Relaxed point defects in Nb3B2 (P4/mbm)

Each is one defect in a periodic cell, named by the atoms that it adds and removes. Nearby atoms may have rearranged, and its site needn't be the most stable one. Unless it was free, the lattice is the bulk crystal's, which may come from another functional.

One interstitial S atom (B32Nb48S), relaxed in r2SCAN with the lattice free:
81
Lattice="-6.2734 -6.2734 -6.5962 -6.246 6.2459 -6.5962 6.246 -6.2459 -6.5962" pbc="T T T"
B -3.765 -6.986 -16.471
B -5.572 -3.845 -16.491
Nb -2 -7.418 -14.81
Nb -4.227 -5.191 -14.839
Nb -7.344 -4.292 -14.848
Nb -5.125 -2.074 -14.848
B -1.446 -9.042 -13.198
B -0.376 -7.972 -13.198
B -3.798 -6.963 -13.198
Nb -6.238 -6.3 -13.198
B -2.455 -5.619 -13.198
B -5.574 -3.843 -13.198
Nb -9.351 -3.172 -13.198
Nb -3.117 -3.18 -13.198
B -6.889 -2.529 -13.198
B -0.647 -2.47 -13.198
B -9.999 -0.74 -13.198
B -3.78 -0.742 -13.198
Nb -6.246 -0.067 -13.198
Nb -2 -7.418 -11.585
Nb -4.227 -5.191 -11.556
Nb -1.15 -10.605 -11.523
Nb 1.188 -8.268 -11.523
Nb -7.344 -4.292 -11.547
Nb -1.108 -4.25 -11.535
Nb -5.125 -2.074 -11.547
Nb 1.145 -2.036 -11.539
Nb -8.232 -1.186 -11.535
Nb -2.002 -1.167 -11.547
Nb -10.404 0.986 -11.498
Nb -4.248 1.025 -11.525
B -0.645 -8.773 -9.91
B -3.765 -6.986 -9.924
B 2.488 -6.954 -9.914
Nb 0.02 -6.293 -9.915
B -2.432 -5.652 -9.924
B -5.572 -3.845 -9.904
B 0.673 -3.817 -9.899
Nb -3.101 -3.179 -9.908
B -6.891 -2.527 -9.889
B -0.644 -2.5 -9.9
B -3.758 -0.708 -9.885
Nb -6.226 -0.047 -9.884
Nb 0.035 -0.044 -9.891
B -8.678 0.593 -9.875
B -2.436 0.614 -9.914
B -5.573 2.429 -9.899
Nb -9.347 3.067 -9.891
Nb -3.098 3.082 -9.915
Nb -1.986 -7.432 -8.264
Nb 4.244 -7.413 -8.252
Nb -4.158 -5.26 -8.301
Nb 1.998 -5.221 -8.274
Nb -7.396 -4.359 -8.276
Nb -1.108 -4.29 -8.26
Nb -5.058 -2.022 -8.276
Nb 1.106 -2.037 -8.264
Nb -1.977 -1.142 -8.252
Nb -4.169 1.104 -8.274
Nb -7.354 1.996 -8.264
Nb -5.101 4.209 -8.26
B -2.432 -5.665 -6.601
B 3.754 -5.684 -6.601
S -5.436 -3.981 -6.601
B 0.571 -3.844 -6.601
Nb 2.879 -3.277 -6.601
Nb -3.052 -3.158 -6.601
B -0.674 -2.497 -6.601
B -3.706 -0.653 -6.601
Nb -6.113 0.222 -6.601
B -2.402 0.636 -6.601
B -5.546 2.53 -6.601
Nb -6.232 6.154 -6.601
Nb -1.977 -1.142 -4.951
Nb -1.108 -4.29 -4.943
Nb 1.106 -2.037 -4.939
Nb -4.169 1.104 -4.929
B -0.644 -2.5 -3.303
Nb 0.035 -0.044 -3.312
B -2.436 0.614 -3.288
Nb -3.098 3.082 -3.288
